Relaxed structures from a DFT study of Si in place of Hf at the 180° domain wall on (100) in polar orthorhombic (Pca21) Hf0.5Zr0.5O2

They can include metastable forms and reference structures, such as a clean host or a free molecule. Learned potentials proposed many of the starting structures, and made any amorphous part.

The defect with the wall at one place (Hf31O128SiZr32), relaxed in r2SCAN+rVV10:
192
Lattice="5.0629 5.039 0 -5.0629 5.039 0 -0.0854 -0.0874 41.9046" pbc="T T T"
Hf -4.946 4.958 0.155
Hf 0.117 4.958 0.155
O -2.821 5.8 0.583
O 2.242 5.8 0.583
O -1.225 3.441 1.249
O -1.225 8.48 1.249
O 1.29 3.611 1.36
O 1.29 8.65 1.36
O -0.471 0.813 1.916
O -0.471 5.852 1.916
Zr -2.414 4.914 2.439
Zr 2.649 4.914 2.439
Hf 0.072 2.58 2.771
Hf 0.072 7.619 2.771
O -3.102 6.661 3.223
O 1.961 6.661 3.223
O -1.168 3.947 3.85
O 3.895 3.947 3.85
O -3.718 3.934 3.99
O 1.345 3.934 3.99
O -0.593 1.569 4.508
O -0.593 6.607 4.508
Zr -2.453 2.555 5.052
Zr -2.453 7.594 5.052
Hf 0.078 4.898 5.391
Hf 0.078 9.937 5.392
O -3.143 5.871 5.877
O 1.919 5.871 5.877
O -1.181 3.523 6.452
O -1.181 8.562 6.452
O 1.334 3.526 6.619
O 1.334 8.566 6.619
O -0.612 0.854 7.131
O -0.612 5.892 7.131
Zr -2.458 4.895 7.68
Zr 2.604 4.895 7.68
Hf 0.067 2.553 8.014
Hf 0.068 7.592 8.014
O -3.163 6.609 8.509
O 1.901 6.61 8.509
O -1.192 3.913 9.072
O 3.871 3.913 9.072
O -3.737 3.912 9.248
O 1.326 3.913 9.246
O -0.624 1.54 9.754
O -0.623 6.579 9.754
Zr -2.472 2.53 10.306
Zr -2.472 7.57 10.306
Hf 0.056 4.878 10.638
Hf 0.057 9.918 10.639
O -3.172 5.853 11.139
O 1.889 5.854 11.139
O -1.199 3.507 11.695
O -1.199 8.546 11.692
O 1.314 3.504 11.873
O 1.315 8.546 11.876
O -0.638 0.837 12.378
O -0.639 5.875 12.379
Zr -2.479 4.875 12.934
Zr 2.584 4.873 12.933
Hf 0.048 2.53 13.263
Hf 0.049 7.569 13.264
O -3.191 6.582 13.766
O 1.879 6.586 13.765
O -1.211 3.887 14.321
O 3.855 3.888 14.313
O -3.756 3.885 14.511
O 1.306 3.892 14.5
O -0.649 1.515 15.007
O -0.647 6.55 15.002
Zr -2.49 2.506 15.561
Zr -2.489 7.546 15.559
Hf 0.034 4.855 15.887
Hf 0.043 9.899 15.894
O -3.185 5.829 16.397
O 1.854 5.841 16.395
O -1.22 3.488 16.946
O -1.212 8.526 16.923
O 1.294 3.475 17.122
O 1.299 8.535 17.156
O -0.663 0.825 17.633
O -0.664 5.85 17.64
Zr -2.49 4.848 18.202
Zr 2.566 4.851 18.181
Hf 0.023 2.516 18.51
Hf 0.045 7.536 18.523
O -3.239 6.541 19.021
O 1.878 6.567 19.033
O 3.841 3.848 19.51
O -1.226 3.853 19.579
O 1.286 3.888 19.73
O -3.774 3.824 19.832
O -0.655 1.503 20.3
O -0.677 6.523 20.268
Zr -2.524 7.511 20.793
Zr -2.482 2.483 20.85
Hf 0.057 4.858 21.144
Hf 0.017 9.872 21.153
O -3.147 5.709 21.645
O 1.917 5.795 21.627
O -1.332 8.625 22.03
O -1.302 3.62 22.242
O 1.232 3.409 22.287
O 1.114 8.301 22.618
O -0.493 0.774 22.954
O -0.312 5.956 22.989
Zr 2.682 4.688 23.386
Zr -2.606 4.948 23.519
Hf 0.013 2.576 23.749
Si 0.703 7.039 23.689
O 2.31 6.678 24.092
O -2.929 6.834 24.119
O 1.156 4.162 24.832
O -1.319 3.876 24.869
O 3.679 3.952 25.004
O -3.774 4.286 25.036
O 0.269 6.872 25.315
O 0.091 1.769 25.618
Zr 2.362 2.674 26.009
Zr -2.661 2.68 26.061
Hf 4.898 4.944 26.342
Hf -0.123 5.007 26.314
O -2.008 5.946 26.742
O 2.895 5.913 26.806
O 1.117 3.596 27.415
O -1.378 3.647 27.537
O 1.132 8.574 27.472
O -1.397 8.672 27.604
O 0.477 5.975 28.043
O 0.539 0.909 28.101
Zr -2.673 4.988 28.618
Zr 2.372 4.986 28.631
Hf -0.131 2.631 28.953
Hf -0.14 7.688 28.98
O -1.995 6.703 29.445
O 3.085 6.712 29.435
O -3.937 4.017 30.043
O 1.112 4.001 30.02
O -1.395 4.004 30.178
O 3.663 3.998 30.207
O 0.532 1.641 30.711
O 0.559 6.658 30.692
Zr -2.658 2.628 31.247
Zr 2.391 2.62 31.254
Hf -0.132 4.963 31.583
Hf 4.933 4.967 31.59
O -1.969 5.939 32.078
O 3.09 5.942 32.081
O 1.124 3.595 32.644
O 1.126 8.627 32.648
O -1.388 3.591 32.809
O -1.391 8.632 32.818
O 0.558 0.922 33.334
O 0.55 5.96 33.329
Zr -2.658 4.96 33.876
Zr 2.402 4.964 33.875
Hf -0.128 2.62 34.212
Hf -0.129 7.66 34.211
O -1.966 6.681 34.706
O 3.098 6.683 34.706
O -3.931 3.98 35.271
O 1.131 3.979 35.269
O -1.385 3.988 35.431
O 3.677 3.988 35.434
O 0.549 1.613 35.965
O 0.552 6.651 35.964
Zr -2.655 2.603 36.498
Zr 2.407 2.602 36.497
Hf -0.121 4.944 36.838
Hf 4.942 4.944 36.838
O -1.972 5.909 37.328
O 3.091 5.909 37.329
O 1.136 3.578 37.898
O 1.136 8.616 37.898
O -1.384 3.554 38.03
O -1.384 8.593 38.031
O 0.518 0.872 38.62
O 0.517 5.911 38.62
Zr -2.631 4.931 39.116
Zr 2.432 4.931 39.116
Hf -0.15 2.602 39.452
Hf -0.15 7.641 39.453
O -2.102 6.732 39.914
O 2.961 6.732 39.914
O -3.849 3.876 40.529
O 1.214 3.876 40.528
O -1.307 4.09 40.631
O 3.756 4.09 40.631
O 0.194 1.681 41.265
O 0.195 6.719 41.265
Zr -2.643 2.539 41.734
Zr 2.419 2.539 41.734

The defect with the wall at one place (Hf31O128SiZr32), relaxed in r2SCAN+rVV10:
192
Lattice="5.0629 5.039 0 -5.0629 5.039 0 -0.0854 -0.0874 41.9046" pbc="T T T"
Hf -4.915 4.946 0.155
Hf 0.148 4.946 0.155
O -2.792 5.79 0.576
O 2.271 5.789 0.576
O -1.198 3.437 1.245
O -1.198 8.475 1.245
O 1.318 3.602 1.356
O 1.318 8.641 1.356
O -0.445 0.808 1.91
O -0.445 5.847 1.91
Zr -2.393 4.914 2.438
Zr 2.67 4.914 2.438
Hf 0.092 2.578 2.769
Hf 0.092 7.617 2.769
O -3.083 6.661 3.217
O 1.98 6.661 3.217
O -1.152 3.948 3.845
O 3.911 3.948 3.845
O -3.705 3.936 3.986
O 1.358 3.936 3.986
O -0.582 1.573 4.501
O -0.583 6.611 4.501
Zr -2.443 2.562 5.051
Zr -2.443 7.601 5.051
Hf 0.085 4.903 5.39
Hf 0.085 9.942 5.39
O -3.141 5.881 5.87
O 1.922 5.881 5.87
O -1.18 3.535 6.448
O -1.18 8.574 6.448
O 1.335 3.538 6.616
O 1.335 8.577 6.616
O -0.613 0.867 7.123
O -0.613 5.905 7.123
Zr -2.463 4.913 7.679
Zr 2.6 4.913 7.679
Hf 0.059 2.569 8.012
Hf 0.06 7.607 8.012
O -3.172 6.626 8.504
O 1.891 6.626 8.504
O -1.203 3.932 9.068
O 3.86 3.932 9.067
O -3.751 3.932 9.245
O 1.312 3.933 9.244
O -0.642 1.561 9.746
O -0.642 6.6 9.745
Zr -2.489 2.554 10.306
Zr -2.489 7.594 10.305
Hf 0.036 4.902 10.637
Hf 0.036 9.94 10.637
O -3.199 5.882 11.133
O 1.862 5.883 11.133
O -1.226 3.537 11.691
O -1.225 8.576 11.686
O 1.289 3.535 11.873
O 1.289 8.576 11.875
O -0.67 0.87 12.368
O -0.671 5.907 12.37
Zr -2.512 4.91 12.934
Zr 2.552 4.91 12.932
Hf 0.011 2.564 13.261
Hf 0.013 7.602 13.263
O -3.233 6.615 13.761
O 1.838 6.618 13.763
O -1.25 3.923 14.316
O 3.816 3.924 14.302
O -3.797 3.922 14.511
O 1.264 3.927 14.505
O -0.701 1.554 14.993
O -0.699 6.584 14.992
Zr -2.535 2.547 15.562
Zr 2.528 2.547 15.559
Hf -0.015 4.894 15.887
Hf -0.007 9.947 15.892
O -3.246 5.882 16.399
O 1.79 5.893 16.397
O -1.275 3.538 16.946
O -1.264 8.578 16.899
O 1.24 3.527 17.142
O 1.247 8.584 17.154
O -0.734 0.887 17.618
O -0.737 5.903 17.626
Zr -2.55 4.9 18.206
Zr 2.508 4.902 18.187
Hf -0.049 2.575 18.529
Hf -0.018 7.581 18.5
O -3.326 6.577 19.044
O 1.797 6.606 19.046
O 3.785 3.883 19.455
O -1.302 3.913 19.588
O -3.836 3.879 19.822
O 1.207 3.936 19.783
O -0.763 6.571 20.248
O -0.758 1.545 20.276
Zr 2.474 2.524 20.802
Zr -2.576 2.522 20.854
Hf -0.036 9.932 21.128
Hf -0.031 4.96 21.198
O -3.239 5.794 21.724
O 1.782 5.861 21.66
O 3.596 3.756 21.913
O -1.349 3.632 22.232
O 1.182 3.474 22.395
O 1.004 8.431 22.595
O -0.731 0.919 22.891
O -0.602 6.144 22.99
Zr 2.592 4.831 23.384
Zr -2.62 4.817 23.485
Hf 0.014 2.536 23.795
Si 0.192 7.358 23.913
O 1.771 6.618 24.23
O -3.326 6.518 24.363
O -1.107 8.556 24.416
O -1.196 3.882 24.849
O -3.756 3.851 25.023
O 1.404 3.92 24.973
O -0.379 6.631 25.497
O -0.715 1.432 25.574
Zr -2.324 7.565 25.932
Zr -2.53 2.486 26.077
Hf 0.09 4.822 26.382
Hf -4.778 4.944 26.405
O -2.717 5.707 26.722
O 2.012 5.752 26.876
O -1.202 8.773 27.377
O 1.3 3.328 27.504
O -1.24 3.513 27.482
O 1.292 8.371 27.596
O 0.363 0.733 28.244
O -0.23 5.76 28.183
Zr 2.502 4.83 28.65
Zr -2.491 4.931 28.656
Hf -0.021 2.554 28.977
Hf -0.09 7.62 28.984
O 3.057 6.639 29.381
O -2.162 6.808 29.396
O -3.8 4.019 30.096
O 1.228 4.022 30.059
O -1.274 3.909 30.178
O 3.801 3.927 30.166
O 0.575 6.647 30.676
O 0.539 1.655 30.786
Zr -2.585 2.578 31.231
Zr 2.454 2.581 31.279
Hf -0.049 4.917 31.595
Hf -0.031 9.959 31.591
O -1.915 5.877 32.04
O 3.133 5.868 32.053
O 1.197 3.555 32.668
O 1.208 8.567 32.665
O -1.312 3.55 32.8
O -1.31 8.591 32.802
O 0.623 0.869 33.346
O 0.609 5.921 33.323
Zr -2.587 4.914 33.876
Zr 2.477 4.929 33.871
Hf -0.06 2.582 34.214
Hf -0.058 7.627 34.212
O -1.91 6.65 34.689
O 3.155 6.655 34.695
O -3.865 3.954 35.276
O 1.195 3.953 35.27
O -1.32 3.954 35.425
O 3.743 3.956 35.423
O 0.605 1.587 35.968
O 0.609 6.622 35.961
Zr -2.598 2.577 36.498
Zr 2.464 2.577 36.493
Hf -0.065 4.916 36.837
Hf -0.066 9.955 36.839
O -1.921 5.882 37.32
O 3.142 5.881 37.322
O 1.189 3.552 37.895
O 1.188 8.59 37.896
O -1.334 3.532 38.025
O -1.334 8.57 38.024
O 0.561 0.849 38.619
O 0.561 5.888 38.617
Zr -2.585 4.912 39.115
Zr 2.477 4.911 39.115
Hf -0.107 2.581 39.451
Hf -0.107 7.62 39.451
O -2.065 6.717 39.909
O 2.998 6.717 39.908
O -3.812 3.863 40.525
O 1.251 3.863 40.525
O -1.268 4.074 40.625
O 3.795 4.074 40.625
O 0.227 1.67 41.263
O 0.227 6.708 41.263
Zr -2.61 2.528 41.732
Zr 2.453 2.528 41.732

The defect with the wall at one place (Hf31O128SiZr32), relaxed in r2SCAN+rVV10:
192
Lattice="5.0629 5.039 0 -5.0629 5.039 0 -0.0854 -0.0874 41.9046" pbc="T T T"
Hf -4.926 4.937 0.157
Hf 0.137 4.937 0.157
O -2.801 5.783 0.578
O 2.262 5.783 0.578
O -1.205 3.431 1.247
O -1.206 8.47 1.247
O 1.311 3.595 1.358
O 1.311 8.634 1.358
O -0.452 0.803 1.914
O -0.452 5.842 1.914
Zr -2.4 4.91 2.439
Zr 2.663 4.91 2.439
Hf 0.086 2.573 2.77
Hf 0.086 7.612 2.77
O -3.088 6.658 3.22
O 1.975 6.658 3.22
O -1.156 3.946 3.847
O 3.907 3.946 3.846
O -3.709 3.934 3.987
O 1.354 3.934 3.987
O -0.586 1.572 4.504
O -0.586 6.611 4.504
Zr -2.445 2.563 5.052
Zr -2.445 7.602 5.052
Hf 0.083 4.903 5.39
Hf 0.083 9.942 5.39
O -3.142 5.882 5.871
O 1.92 5.882 5.871
O -1.181 3.537 6.449
O -1.181 8.576 6.449
O 1.335 3.54 6.617
O 1.335 8.579 6.617
O -0.612 0.869 7.125
O -0.612 5.908 7.125
Zr -2.463 4.917 7.679
Zr 2.6 4.917 7.679
Hf 0.061 2.572 8.012
Hf 0.061 7.611 8.012
O -3.17 6.632 8.504
O 1.894 6.632 8.504
O -1.2 3.939 9.068
O 3.863 3.939 9.067
O -3.748 3.938 9.244
O 1.315 3.939 9.243
O -0.639 1.569 9.747
O -0.638 6.607 9.746
Zr -2.484 2.564 10.305
Zr -2.484 7.603 10.304
Hf 0.041 4.91 10.636
Hf 0.042 9.949 10.635
O -3.193 5.891 11.133
O 1.868 5.892 11.133
O -1.22 3.547 11.69
O -1.219 8.586 11.686
O 1.296 3.545 11.872
O 1.296 8.586 11.874
O -0.662 0.881 12.368
O -0.663 5.918 12.37
Zr -2.504 4.923 12.932
Zr 2.56 4.922 12.93
Hf 0.02 2.576 13.259
Hf 0.022 7.614 13.261
O -3.223 6.628 13.761
O 1.848 6.631 13.763
O -1.24 3.938 14.314
O 3.826 3.939 14.301
O -3.787 3.936 14.509
O 1.275 3.941 14.503
O -0.691 1.569 14.992
O -0.689 6.599 14.991
Zr -2.523 2.564 15.56
Zr 2.54 2.564 15.557
Hf -0.002 4.911 15.885
Hf 0.006 9.963 15.889
O -3.236 5.901 16.398
O 1.802 5.911 16.397
O -1.261 3.556 16.942
O -1.251 8.595 16.899
O 1.256 3.547 17.14
O 1.261 8.603 17.153
O -0.721 0.906 17.613
O -0.724 5.923 17.622
Zr -2.537 4.922 18.204
Zr 2.523 4.922 18.185
Hf -0.034 2.594 18.523
Hf -0.005 7.601 18.498
O -3.311 6.599 19.044
O 1.806 6.622 19.046
O 3.802 3.907 19.457
O -1.283 3.937 19.58
O -3.818 3.898 19.823
O 1.226 3.954 19.785
O -0.753 6.595 20.242
O -0.75 1.565 20.259
Zr 2.491 2.547 20.806
Zr -2.555 2.544 20.851
Hf -0.025 9.954 21.121
Hf -0.016 4.98 21.186
O -3.245 5.829 21.721
O 1.786 5.899 21.672
O 3.604 3.79 21.923
O -1.339 3.666 22.22
O 1.201 3.529 22.402
O 1.003 8.469 22.612
O -0.737 0.973 22.853
O -0.628 6.18 22.956
Zr 2.618 4.881 23.394
Zr -2.607 4.856 23.487
Hf 0.04 2.562 23.78
Si 0.159 7.37 23.885
O -3.295 6.563 24.345
O 1.719 6.656 24.254
O -1.053 8.609 24.433
O -1.15 3.927 24.834
O 1.445 3.95 25.001
O -3.691 3.944 25.078
O -0.759 1.437 25.474
O -0.469 6.6 25.47
Zr -2.327 7.591 25.968
Zr -2.475 2.564 26.069
Hf 0.144 4.878 26.391
Hf -4.864 4.966 26.406
O -3.036 5.888 26.88
O 1.951 5.873 26.898
O -1.118 8.658 27.341
O -1.137 3.541 27.448
O 1.398 3.503 27.563
O 1.386 8.576 27.623
O -0.423 0.838 28.222
O -0.467 5.88 28.183
Zr -2.403 4.926 28.685
Zr 2.657 4.923 28.651
Hf 0.178 2.606 28.993
Hf 0.166 7.623 28.999
O -2.787 6.782 29.384
O 2.261 6.77 29.381
O -1.224 3.82 30.125
O 1.294 4.155 30.135
O -1.221 8.853 30.097
O -3.77 4.147 30.159
O 0.269 1.717 30.862
O 0.256 6.748 30.853
Zr -2.625 2.576 31.284
Zr 2.439 2.575 31.282
Hf -0.068 4.908 31.609
Hf -0.069 9.953 31.604
O -2.041 5.815 32.01
O 3.019 5.812 32.004
O 1.196 3.498 32.696
O 1.195 8.533 32.7
O -1.322 3.547 32.806
O -1.321 8.586 32.8
O 0.554 0.822 33.371
O 0.556 5.863 33.37
Zr -2.616 4.898 33.883
Zr 2.448 4.898 33.882
Hf -0.079 2.564 34.22
Hf -0.08 7.604 34.219
O -1.948 6.644 34.679
O 3.116 6.643 34.679
O -3.886 3.937 35.29
O 1.177 3.936 35.288
O -1.339 3.935 35.429
O 3.724 3.935 35.427
O 0.579 1.573 35.976
O 0.579 6.612 35.975
Zr -2.619 2.561 36.5
Zr 2.445 2.561 36.499
Hf -0.083 4.897 36.842
Hf -0.083 9.936 36.843
O -1.943 5.862 37.319
O 3.119 5.862 37.319
O 1.173 3.535 37.904
O 1.173 8.574 37.905
O -1.349 3.515 38.029
O -1.349 8.554 38.028
O 0.542 0.832 38.624
O 0.542 5.871 38.624
Zr -2.6 4.899 39.118
Zr 2.463 4.899 39.117
Hf -0.12 2.568 39.454
Hf -0.12 7.607 39.454
O -2.081 6.705 39.91
O 2.982 6.705 39.91
O -3.824 3.852 40.53
O 1.239 3.852 40.53
O -1.28 4.062 40.627
O 3.783 4.062 40.627
O 0.21 1.66 41.268
O 0.211 6.699 41.268
Zr -2.618 2.521 41.734
Zr 2.445 2.521 41.734
